Relaxed structures from a DFT study of the reaction N-H* + InMe3 → N-InMe2* + CH4 (first ligand exchange) on β-Si3N4(0001) with 6.0 NH2 and 6.0 NH per nm²

They can include metastable forms and reference structures, such as a clean host or a free molecule. Learned potentials proposed many of the starting structures, and made any amorphous part.

A slab (C3H54InN69Si45), relaxed in r2SCAN+rVV10 with the first 60 atoms held:
172
Lattice="13.1581 0 0 -6.5791 11.3953 0 0 0 25" pbc="T T F"
H 10.907 0.976 6
H 6.859 1.361 6
H 1.971 1.461 6
H 4.328 4.775 6
H 0.28 5.159 6
H 8.55 5.26 6
H -2.251 8.573 6
H 6.859 8.958 6
H 1.971 9.058 6
H 4.546 1.866 6.36
H -0.657 2.727 6.36
H 9.269 3.005 6.359
H -2.033 5.664 6.36
H 5.922 6.525 6.36
H 2.689 6.803 6.359
H 4.546 9.463 6.36
H -0.657 10.323 6.36
H -3.89 10.602 6.359
N 8.772 0 7.197
Si 10.487 0.212 7.197
Si 7.731 1.379 7.197
Si 1.52 2.207 7.197
N -0.203 2.392 7.197
N 4.609 2.426 7.197
N 8.752 2.779 7.197
N 2.193 3.798 7.197
Si 3.908 4.011 7.197
Si 1.152 5.177 7.197
Si 8.099 6.006 7.197
N -1.97 6.225 7.197
N 6.376 6.191 7.197
N 2.173 6.577 7.197
N -4.386 7.597 7.197
Si -2.672 7.809 7.197
Si 7.731 8.975 7.197
Si 1.52 9.804 7.197
N -0.203 9.989 7.197
N 4.609 10.023 7.197
N -4.406 10.375 7.197
N 4.386 0 8.649
N 10.985 1.02 8.649
N 1.97 1.372 8.649
N 6.783 1.406 8.649
Si 5.059 1.591 8.649
Si -1.152 2.42 8.649
Si 9.251 3.586 8.649
N -2.193 3.799 8.649
N 4.406 4.818 8.649
N 0.203 5.205 8.649
N 8.549 5.171 8.649
Si -1.52 5.389 8.649
Si 5.427 6.218 8.649
Si 2.672 7.384 8.649
N 4.386 7.597 8.649
N -2.173 8.617 8.649
N 1.97 8.969 8.649
N 6.782 9.003 8.649
Si 5.059 9.188 8.649
Si -1.152 10.017 8.649
Si -3.908 11.183 8.649
N 8.77 0 10.126
Si 10.49 0.206 10.102
Si 7.738 1.392 10.103
Si 1.506 2.208 10.102
N -0.219 2.391 10.094
N 4.619 2.411 10.097
N 8.76 2.793 10.095
N 2.193 3.798 10.127
Si 3.914 3.996 10.101
Si 1.159 5.188 10.101
Si 8.087 6.006 10.102
N -1.961 6.212 10.094
N 6.362 6.19 10.094
N 2.18 6.591 10.093
N -4.384 7.596 10.128
Si -2.664 7.797 10.102
Si 7.741 8.985 10.101
Si 1.506 9.806 10.096
N -0.22 9.986 10.097
N 4.613 10.01 10.099
N -4.398 10.389 10.096
N 10.976 1.013 11.553
N 1.955 1.378 11.556
N 6.8 1.418 11.559
Si 5.081 1.587 11.56
Si -1.164 2.409 11.556
Si 9.248 3.603 11.557
N -2.192 3.801 11.647
N 4.41 4.799 11.554
N 0.216 5.222 11.555
N 8.529 5.175 11.556
Si -1.504 5.387 11.556
Si 5.417 6.201 11.552
Si 2.671 7.398 11.55
N 4.39 7.592 11.646
N -2.171 8.598 11.559
N 1.959 8.976 11.551
N 6.798 9.003 11.558
Si 5.079 9.179 11.551
Si -1.164 10.001 11.561
Si -3.909 11.202 11.555
N -2.189 11.394 11.654
N -0.154 2.421 12.935
N 4.574 2.455 12.941
N 8.753 2.732 12.94
N 6.421 6.21 12.936
N -2.018 6.252 12.936
N 2.187 6.516 12.936
N -0.156 10.004 12.946
N 4.58 10.063 12.926
N -4.409 10.328 12.938
Si 10.488 0.237 13.028
Si 7.727 1.37 13.027
Si 1.541 2.209 13.021
Si 3.9 4.021 13.019
Si 1.142 5.156 13.019
Si 8.117 6.001 13.023
Si -2.684 7.822 13.025
Si 7.733 8.961 13.016
Si 1.537 9.832 12.997
N 8.783 0.005 13.169
N 2.196 3.799 13.175
N 8.766 7.592 13.179
H 4.167 1.824 13.631
H 9.5 2.699 13.632
H -0.493 3.095 13.622
H -2.418 5.618 13.626
H 2.963 6.422 13.593
H 6.033 6.82 13.649
H -3.651 10.278 13.619
H -0.495 10.683 13.629
H 4.8 9.564 13.778
H 1.644 7.954 14.301
N 10.937 1.108 14.436
N 6.741 1.281 14.431
N 2.111 1.388 14.427
N 4.33 4.932 14.428
N 0.146 5.097 14.425
N 8.672 5.179 14.432
N -2.267 8.727 14.425
H -0.52 5.847 14.547
N 1.927 8.925 14.459
N 6.751 8.96 14.46
H 1.833 0.431 14.576
H 11.907 1.359 14.559
H 6.07 2.009 14.618
H 8.365 4.233 14.598
H 5.313 5.072 14.61
H 2.936 8.874 14.581
H -1.303 8.957 14.614
H 6.459 9.871 14.792
H 7.192 8.47 15.228
H 10.512 0.801 15.3
H 7.184 0.942 15.273
H 2.078 1.924 15.283
H 3.843 4.649 15.268
H 0.654 4.935 15.285
H 8.696 5.722 15.283
H -2.755 8.489 15.276
H -0.975 10.72 15.993
H 2.334 6.733 16.623
H 3.965 10.327 16.561
In 1.373 9.325 16.724
C -0.599 10.262 16.909
H 9.461 0.255 17.046
H 0.6 6.674 16.995
C 1.536 7.193 17.214
C 3.106 10.59 17.185
H -1.332 9.53 17.252
H -0.534 11.048 17.666
H 3.411 10.458 18.226
H 1.769 7.036 18.269

A slab (C3H54InN69Si45), relaxed in r2SCAN+rVV10 with the first 60 atoms held:
172
Lattice="13.1581 0 0 -6.5791 11.3953 0 0 0 25" pbc="T T F"
H 10.907 0.976 6
H 6.859 1.361 6
H 1.971 1.461 6
H 4.328 4.775 6
H 0.28 5.159 6
H 8.55 5.26 6
H -2.251 8.573 6
H 6.859 8.958 6
H 1.971 9.058 6
H 4.546 1.866 6.36
H -0.657 2.727 6.36
H 9.269 3.005 6.359
H -2.033 5.664 6.36
H 5.922 6.525 6.36
H 2.689 6.803 6.359
H 4.546 9.463 6.36
H -0.657 10.323 6.36
H -3.89 10.602 6.359
N 8.772 0 7.197
Si 10.487 0.212 7.197
Si 7.731 1.379 7.197
Si 1.52 2.207 7.197
N -0.203 2.392 7.197
N 4.609 2.426 7.197
N 8.752 2.779 7.197
N 2.193 3.798 7.197
Si 3.908 4.011 7.197
Si 1.152 5.177 7.197
Si 8.099 6.006 7.197
N -1.97 6.225 7.197
N 6.376 6.191 7.197
N 2.173 6.577 7.197
N -4.386 7.597 7.197
Si -2.672 7.809 7.197
Si 7.731 8.975 7.197
Si 1.52 9.804 7.197
N -0.203 9.989 7.197
N 4.609 10.023 7.197
N -4.406 10.375 7.197
N 4.386 0 8.649
N 10.985 1.02 8.649
N 1.97 1.372 8.649
N 6.783 1.406 8.649
Si 5.059 1.591 8.649
Si -1.152 2.42 8.649
Si 9.251 3.586 8.649
N -2.193 3.799 8.649
N 4.406 4.818 8.649
N 0.203 5.205 8.649
N 8.549 5.171 8.649
Si -1.52 5.389 8.649
Si 5.427 6.218 8.649
Si 2.672 7.384 8.649
N 4.386 7.597 8.649
N -2.173 8.617 8.649
N 1.97 8.969 8.649
N 6.782 9.003 8.649
Si 5.059 9.188 8.649
Si -1.152 10.017 8.649
Si -3.908 11.183 8.649
N 8.77 0 10.124
Si 10.49 0.205 10.101
Si 7.738 1.392 10.101
Si 1.506 2.207 10.103
N -0.219 2.39 10.095
N 4.618 2.411 10.096
N 8.759 2.793 10.094
N 2.193 3.798 10.128
Si 3.914 3.996 10.101
Si 1.158 5.187 10.101
Si 8.087 6.007 10.101
N -1.962 6.212 10.094
N 6.362 6.191 10.094
N 2.18 6.59 10.092
N -4.384 7.597 10.129
Si -2.663 7.798 10.103
Si 7.741 8.985 10.102
Si 1.506 9.806 10.095
N -0.219 9.985 10.098
N 4.615 10.01 10.101
N -4.397 10.388 10.096
Si 2.671 7.396 11.55
N 1.962 8.975 11.548
N 10.972 1.015 11.551
N 1.956 1.376 11.555
N 6.798 1.416 11.554
Si 5.08 1.586 11.559
Si -1.165 2.408 11.556
Si 9.246 3.602 11.556
N -2.194 3.8 11.649
N 4.41 4.8 11.554
N 0.213 5.217 11.552
N 8.53 5.176 11.555
Si -1.506 5.385 11.555
Si 5.417 6.202 11.553
N -2.168 8.598 11.561
N 6.8 9.003 11.56
Si 5.081 9.181 11.556
Si -1.16 10 11.564
Si -3.908 11.2 11.556
N 4.389 7.594 11.651
N -2.187 11.393 11.656
N -0.158 2.411 12.937
N 4.571 2.456 12.938
N 8.746 2.733 12.938
N 6.423 6.211 12.936
N -2.019 6.251 12.936
N 2.184 6.507 12.929
N 4.589 10.072 12.931
N -4.408 10.328 12.939
Si 10.485 0.24 13.026
Si 7.722 1.369 13.023
Si 1.538 2.204 13.022
Si 3.897 4.022 13.017
Si 1.138 5.149 13.016
Si 8.118 6.002 13.023
Si -2.682 7.823 13.027
Si 7.735 8.961 13.021
Si 1.542 9.83 12.996
N -0.152 9.999 12.954
N 8.781 0.006 13.165
N 2.193 3.794 13.174
N 8.769 7.592 13.181
H 4.166 1.824 13.628
H 9.492 2.703 13.631
H -0.496 3.083 13.626
H -2.426 5.615 13.622
H 2.955 6.418 13.592
H 6.039 6.829 13.646
H -3.655 10.287 13.626
H -0.486 10.691 13.627
H 4.802 9.58 13.789
H 1.612 7.961 14.308
N 10.911 1.122 14.438
N 6.728 1.274 14.417
N 2.108 1.385 14.43
N 4.326 4.933 14.425
N 0.135 5.087 14.416
N 8.673 5.178 14.432
N -2.255 8.725 14.434
H 2.99 8.772 14.43
N 1.98 8.907 14.434
H -0.537 5.833 14.527
N 6.757 8.943 14.462
H 1.815 0.432 14.585
H 11.877 1.352 14.609
H 6.057 2.002 14.605
H 8.358 4.234 14.597
H 5.309 5.081 14.601
H -1.282 8.938 14.598
H 6.427 9.832 14.816
H 7.182 8.435 15.226
H 7.146 0.909 15.259
H 10.424 0.856 15.282
H 2.072 1.927 15.282
H 3.848 4.642 15.268
H 0.636 4.939 15.283
H 8.688 5.722 15.283
H -2.715 8.439 15.287
H 4.551 8.82 16.441
H -0.47 10.753 16.516
H 1.973 6.477 16.626
H 4.323 10.568 16.605
H 0.268 6.929 16.813
In 1.847 9.227 16.775
C 4.002 9.596 16.985
C 1.283 7.141 17.156
C 0.353 10.754 17.232
H 7.353 0.365 17.285
H 4.305 9.535 18.032
H 1.336 6.9 18.219
H -0.067 10.529 18.215

A slab (C3H54InN69Si45), relaxed in r2SCAN+rVV10 with the first 60 atoms held:
172
Lattice="13.1581 0 0 -6.5791 11.3953 0 0 0 25" pbc="T T F"
H 10.907 0.976 6
H 6.859 1.361 6
H 1.971 1.461 6
H 4.328 4.775 6
H 0.28 5.159 6
H 8.55 5.26 6
H -2.251 8.573 6
H 6.859 8.958 6
H 1.971 9.058 6
H 4.546 1.866 6.36
H -0.657 2.727 6.36
H 9.269 3.005 6.359
H -2.033 5.664 6.36
H 5.922 6.525 6.36
H 2.689 6.803 6.359
H 4.546 9.463 6.36
H -0.657 10.323 6.36
H -3.89 10.602 6.359
N 8.772 0 7.197
Si 10.487 0.212 7.197
Si 7.731 1.379 7.197
Si 1.52 2.207 7.197
N -0.203 2.392 7.197
N 4.609 2.426 7.197
N 8.752 2.779 7.197
N 2.193 3.798 7.197
Si 3.908 4.011 7.197
Si 1.152 5.177 7.197
Si 8.099 6.006 7.197
N -1.97 6.225 7.197
N 6.376 6.191 7.197
N 2.173 6.577 7.197
N -4.386 7.597 7.197
Si -2.672 7.809 7.197
Si 7.731 8.975 7.197
Si 1.52 9.804 7.197
N -0.203 9.989 7.197
N 4.609 10.023 7.197
N -4.406 10.375 7.197
N 4.386 0 8.649
N 10.985 1.02 8.649
N 1.97 1.372 8.649
N 6.783 1.406 8.649
Si 5.059 1.591 8.649
Si -1.152 2.42 8.649
Si 9.251 3.586 8.649
N -2.193 3.799 8.649
N 4.406 4.818 8.649
N 0.203 5.205 8.649
N 8.549 5.171 8.649
Si -1.52 5.389 8.649
Si 5.427 6.218 8.649
Si 2.672 7.384 8.649
N 4.386 7.597 8.649
N -2.173 8.617 8.649
N 1.97 8.969 8.649
N 6.782 9.003 8.649
Si 5.059 9.188 8.649
Si -1.152 10.017 8.649
Si -3.908 11.183 8.649
N 8.771 0.002 10.128
Si 10.492 0.202 10.102
Si 7.737 1.391 10.103
Si 1.505 2.207 10.101
N -0.219 2.39 10.094
N 4.621 2.414 10.098
N 8.759 2.792 10.094
N 2.194 3.797 10.124
Si 3.913 3.998 10.096
Si 1.157 5.183 10.101
Si 8.087 6.007 10.101
N -1.96 6.212 10.095
N 6.361 6.191 10.092
N 2.181 6.588 10.101
N -4.385 7.597 10.128
Si -2.664 7.797 10.103
Si 7.74 8.988 10.101
Si 1.507 9.808 10.103
N -0.219 9.99 10.096
N 4.616 10.011 10.094
N -4.397 10.39 10.096
N 4.404 4.808 11.548
N 10.99 1.001 11.555
N 1.953 1.381 11.554
N 6.796 1.42 11.561
Si 5.078 1.591 11.563
Si -1.163 2.408 11.556
Si 9.247 3.6 11.555
N 10.964 3.797 11.648
N 0.214 5.197 11.551
N 8.533 5.173 11.552
Si -1.503 5.384 11.556
Si 5.417 6.212 11.55
Si 2.665 7.406 11.556
N -2.169 8.603 11.556
N 1.961 8.985 11.56
N 6.796 9.016 11.554
Si 5.078 9.187 11.554
Si -1.166 10.008 11.557
Si -3.914 11.203 11.559
N 4.386 0.006 11.655
N 4.386 7.601 11.652
N -0.16 2.408 12.938
N 8.754 2.723 12.936
N 6.431 6.234 12.929
N -2.008 6.255 12.937
N 2.139 6.535 12.931
N -0.161 10.011 12.94
N 4.568 10.054 12.937
N -4.412 10.327 12.938
Si 10.481 0.232 13.022
Si 7.724 1.363 13.027
Si 1.533 2.204 13.023
N 4.575 2.464 12.953
Si 3.875 4.016 12.996
Si 1.128 5.161 13.026
Si 8.13 6.008 13.016
Si -2.677 7.827 13.022
Si 7.727 8.96 13.017
Si 1.531 9.814 13.021
N 8.778 0.001 13.182
N 2.184 3.803 13.167
N -4.382 7.599 13.175
H 4.146 1.829 13.628
H 9.508 2.689 13.622
H -0.508 3.069 13.631
H -2.42 5.626 13.626
H 6.122 6.945 13.594
H 4.22 9.413 13.645
H -3.662 10.291 13.628
H -0.503 10.683 13.627
H 2.477 6.953 13.788
H 5.462 5.001 14.312
N 10.917 1.124 14.432
N 6.73 1.283 14.436
N 2.11 1.39 14.416
N 4.459 4.851 14.437
N 0.151 5.087 14.438
N 8.686 5.171 14.417
H 4.075 5.794 14.442
N -2.253 8.729 14.431
N 6.723 8.876 14.425
H 8.376 4.216 14.531
N 2.042 8.98 14.461
H 1.815 0.445 14.605
H 11.893 1.321 14.597
H 6.063 2.022 14.603
H -0.531 5.809 14.613
H -1.281 8.951 14.586
H 6.1 9.652 14.597
H 1.45 8.24 14.815
H 2.263 9.603 15.226
H 10.439 0.862 15.282
H 7.208 1.022 15.287
H 2.218 1.934 15.259
H 0.616 4.784 15.281
H 8.57 5.68 15.283
H -2.705 8.428 15.282
H 7.214 8.613 15.269
H 1.953 6.134 16.396
H 4.025 1.784 16.547
H 3.376 7.166 16.595
H 6.598 5.99 16.697
H 7.011 4.266 16.776
In 4.241 4.556 16.777
C 2.876 6.266 16.966
C 3.614 2.516 17.245
C 6.345 5.037 17.171
H 2.529 2.397 17.285
H 2.599 6.447 18.006
H 4.001 2.274 18.238
H 6.54 5.132 18.241

A slab (C3H54InN69Si45), relaxed in r2SCAN+rVV10 with the first 60 atoms held:
172
Lattice="13.1581 0 0 -6.5791 11.3953 0 0 0 25" pbc="T T F"
H 10.907 0.976 6
H 6.859 1.361 6
H 1.971 1.461 6
H 4.328 4.775 6
H 0.28 5.159 6
H 8.55 5.26 6
H -2.251 8.573 6
H 6.859 8.958 6
H 1.971 9.058 6
H 4.546 1.866 6.36
H -0.657 2.727 6.36
H 9.268 3.005 6.359
H -2.033 5.664 6.36
H 5.922 6.525 6.36
H 2.69 6.803 6.359
H 4.546 9.463 6.36
H -0.657 10.323 6.36
H -3.89 10.602 6.359
N 8.772 0 7.197
Si 10.487 0.212 7.197
Si 7.731 1.378 7.197
Si 1.52 2.207 7.197
N -0.203 2.392 7.197
N 4.609 2.426 7.197
N 8.752 2.779 7.197
N 2.193 3.798 7.197
Si 3.908 4.011 7.197
Si 1.152 5.177 7.197
Si 8.099 6.006 7.197
N -1.97 6.225 7.197
N 6.376 6.19 7.197
N 2.173 6.577 7.197
N -4.386 7.597 7.197
Si -2.672 7.809 7.197
Si 7.731 8.975 7.197
Si 1.52 9.804 7.197
N -0.203 9.989 7.197
N 4.609 10.023 7.197
N -4.406 10.375 7.197
N 4.386 0 8.649
N 10.985 1.02 8.649
N 1.97 1.372 8.649
N 6.782 1.406 8.649
Si 5.059 1.591 8.649
Si -1.152 2.42 8.649
Si 9.251 3.586 8.649
N -2.193 3.798 8.649
N 4.406 4.818 8.649
N 0.203 5.205 8.649
N 8.549 5.171 8.649
Si -1.52 5.39 8.649
Si 5.427 6.218 8.649
Si 2.672 7.384 8.649
N 4.386 7.597 8.649
N -2.173 8.617 8.649
N 1.97 8.969 8.649
N 6.782 9.003 8.649
Si 5.059 9.188 8.649
Si -1.152 10.017 8.649
Si -3.908 11.183 8.649
Si 10.492 0.199 10.097
Si 7.735 1.385 10.102
Si 1.507 2.208 10.102
N -0.219 2.392 10.093
N 4.618 2.413 10.095
N 8.761 2.788 10.099
N 2.193 3.799 10.128
Si 3.914 3.998 10.103
Si 1.161 5.19 10.102
Si 8.086 6.01 10.102
N -1.962 6.213 10.094
N 6.36 6.19 10.096
N 2.181 6.593 10.097
N -4.386 7.599 10.128
Si -2.666 7.799 10.102
Si 7.737 8.988 10.103
Si 1.504 9.804 10.103
N -0.22 9.987 10.095
N 4.62 10.011 10.098
N -4.4 10.389 10.094
N 2.194 11.394 10.125
N 4.383 0 11.648
N 10.984 1.008 11.551
N 1.949 1.375 11.555
N 6.793 1.401 11.553
Si 5.074 1.586 11.557
Si -1.164 2.413 11.551
Si 9.248 3.607 11.551
N -2.191 3.804 11.647
N 4.408 4.803 11.556
N 0.218 5.218 11.555
N 8.541 5.185 11.558
Si -1.5 5.389 11.553
Si 5.412 6.207 11.556
Si 2.664 7.405 11.561
N -2.167 8.598 11.556
N 1.951 8.978 11.559
N 6.798 9.014 11.559
Si 5.079 9.185 11.561
Si -1.165 10.006 11.557
Si -3.913 11.198 11.556
N 4.385 7.601 11.654
N -0.157 2.434 12.937
N 4.561 2.455 12.936
N 8.73 2.734 12.926
N 6.418 6.211 12.938
N -2.01 6.254 12.937
N 2.165 6.532 12.942
N -0.163 10.012 12.941
N 4.574 10.058 12.947
N -4.407 10.321 12.936
Si 10.454 0.213 12.997
Si 7.708 1.368 13.028
Si 1.543 2.209 13.02
Si 3.897 4.028 13.022
Si 1.146 5.165 13.02
Si 8.111 6.015 13.016
Si -2.676 7.827 13.023
Si 7.726 8.958 13.025
Si 1.529 9.804 13.028
N 8.762 0.007 13.169
N 2.191 3.8 13.176
N -4.379 7.594 13.179
H 4.15 1.825 13.625
H -0.463 3.154 13.593
H -2.347 5.614 13.649
H 2.914 6.496 13.632
H 6.082 6.892 13.619
H 4.161 9.426 13.633
H -3.658 10.293 13.627
H -0.509 10.673 13.634
H 9.061 3.166 13.778
H 12.022 1.254 14.299
N 6.733 1.319 14.439
N 2.093 1.377 14.426
N 4.321 4.933 14.428
N 0.143 5.08 14.428
N -2.243 8.719 14.433
N 6.736 8.865 14.428
N 2.1 8.996 14.431
N 11.04 1.011 14.457
N 8.604 5.167 14.46
H 1.775 0.426 14.552
H 10.576 1.909 14.574
H 6.036 2.037 14.571
H 5.29 5.169 14.578
H -0.473 5.859 14.608
H 1.803 8.052 14.622
H -1.27 8.926 14.601
H 6.062 9.589 14.625
H 7.966 4.452 14.788
H 8.797 5.796 15.229
H 7.214 1.097 15.299
H 1.981 1.901 15.284
H 3.872 4.638 15.284
H 0.632 4.803 15.269
H -2.727 8.468 15.283
H 7.189 8.554 15.274
H 2.181 9.55 15.272
H 4.371 9.006 15.99
H 8.812 2.101 16.604
H -0.396 2.452 16.583
In 10.975 0.344 16.725
C 4.562 9.562 16.909
H 8.207 0.488 17.045
H 0.5 0.986 17.026
C 9.015 1.208 17.204
C -0.417 1.552 17.205
H 5.556 9.292 17.271
H 3.834 9.226 17.653
H 8.977 1.508 18.254
H -0.418 1.869 18.25

A slab (H45N69Si45), relaxed in r2SCAN+rVV10 with the first 60 atoms held:
159
Lattice="13.1581 0 0 -6.5791 11.3953 0 0 0 25" pbc="T T F"
H 10.907 0.976 6
H 6.859 1.361 6
H 1.971 1.461 6
H 4.328 4.775 6
H 0.28 5.159 6
H 8.55 5.26 6
H -2.251 8.573 6
H 6.859 8.958 6
H 1.971 9.058 6
H 4.546 1.866 6.36
H -0.657 2.727 6.36
H 9.268 3.005 6.359
H -2.033 5.664 6.36
H 5.922 6.525 6.36
H 2.69 6.803 6.359
H 4.546 9.463 6.36
H -0.657 10.323 6.36
H -3.89 10.602 6.359
N 8.772 0 7.197
Si 10.487 0.212 7.197
Si 7.731 1.378 7.197
Si 1.52 2.207 7.197
N -0.203 2.392 7.197
N 4.609 2.426 7.197
N 8.752 2.779 7.197
N 2.193 3.798 7.197
Si 3.908 4.011 7.197
Si 1.152 5.177 7.197
Si 8.099 6.006 7.197
N -1.97 6.225 7.197
N 6.376 6.19 7.197
N 2.173 6.577 7.197
N -4.386 7.597 7.197
Si -2.672 7.809 7.197
Si 7.731 8.975 7.197
Si 1.52 9.804 7.197
N -0.203 9.989 7.197
N 4.609 10.023 7.197
N -4.406 10.375 7.197
N 4.386 0 8.649
N 10.985 1.02 8.649
N 1.97 1.372 8.649
N 6.782 1.406 8.649
Si 5.059 1.591 8.649
Si -1.152 2.42 8.649
Si 9.251 3.586 8.649
N -2.193 3.798 8.649
N 4.406 4.818 8.649
N 0.203 5.205 8.649
N 8.549 5.171 8.649
Si -1.52 5.39 8.649
Si 5.427 6.218 8.649
Si 2.672 7.384 8.649
N 4.386 7.597 8.649
N -2.173 8.617 8.649
N 1.97 8.969 8.649
N 6.782 9.003 8.649
Si 5.059 9.188 8.649
Si -1.152 10.017 8.649
Si -3.908 11.183 8.649
N 8.772 0 10.131
Si 10.493 0.2 10.102
Si 7.738 1.39 10.102
Si 1.506 2.208 10.102
N -0.219 2.392 10.095
N 4.617 2.413 10.095
N 8.759 2.792 10.095
N 2.193 3.798 10.131
Si 3.914 3.999 10.102
Si 1.159 5.189 10.102
Si 8.085 6.007 10.102
N -1.962 6.212 10.095
N 6.36 6.19 10.095
N 2.181 6.59 10.095
N -4.386 7.597 10.131
Si -2.665 7.797 10.102
Si 7.738 8.987 10.102
Si 1.506 9.805 10.102
N -0.219 9.989 10.095
N 4.617 10.01 10.095
N -4.399 10.389 10.095
N 4.386 0 11.65
N 10.989 1.003 11.556
N 1.952 1.376 11.556
N 6.795 1.419 11.557
Si 5.075 1.587 11.557
Si -1.163 2.408 11.557
Si 9.246 3.602 11.556
N -2.193 3.799 11.649
N 4.411 4.801 11.556
N 0.215 5.218 11.556
N 8.531 5.175 11.556
Si -1.504 5.385 11.557
Si 5.416 6.207 11.556
Si 2.667 7.4 11.557
N 4.386 7.597 11.649
N -2.168 8.6 11.557
N 1.952 8.973 11.556
N 6.795 9.016 11.556
Si 5.075 9.184 11.556
Si -1.163 10.005 11.557
Si -3.912 11.198 11.556
N -0.157 2.42 12.938
N 4.562 2.453 12.938
N 8.752 2.725 12.938
N 6.422 6.218 12.938
N -2.017 6.251 12.938
N 2.174 6.523 12.938
N -0.157 10.015 12.938
N 4.563 10.05 12.938
N -4.405 10.322 12.938
Si 10.476 0.227 13.019
Si 7.723 1.362 13.019
Si 1.537 2.209 13.019
Si 3.897 4.025 13.019
Si 1.144 5.161 13.019
Si 8.116 6.007 13.019
Si -2.682 7.824 13.019
Si 7.723 8.96 13.019
Si 1.537 9.805 13.019
N 8.772 0 13.185
N 2.193 3.798 13.184
N -4.386 7.597 13.184
H 4.147 1.82 13.621
H 9.509 2.681 13.62
H -0.497 3.097 13.62
H -2.433 5.618 13.621
H 2.931 6.477 13.62
H 6.082 6.896 13.62
H 4.147 9.417 13.62
H -3.649 10.277 13.62
H -0.499 10.69 13.622
N 10.915 1.13 14.427
N 6.723 1.293 14.428
N 2.098 1.376 14.427
N 4.337 4.928 14.427
N 0.143 5.091 14.427
N 8.677 5.175 14.427
N -2.242 8.725 14.427
N 6.722 8.89 14.428
N 2.103 8.974 14.425
H 1.786 0.425 14.56
H 11.895 1.334 14.563
H 6.059 2.041 14.566
H 8.364 4.224 14.559
H 5.317 5.133 14.558
H -0.523 5.837 14.562
H 1.791 8.024 14.568
H -1.261 8.926 14.564
H 6.058 9.638 14.563
H 10.479 0.813 15.281
H 7.216 1.071 15.281
H 2.032 1.911 15.282
H 3.909 4.601 15.282
H 0.639 4.878 15.281
H 8.612 5.709 15.282
H -2.676 8.404 15.281
H 7.219 8.676 15.281
H 2.063 9.513 15.279
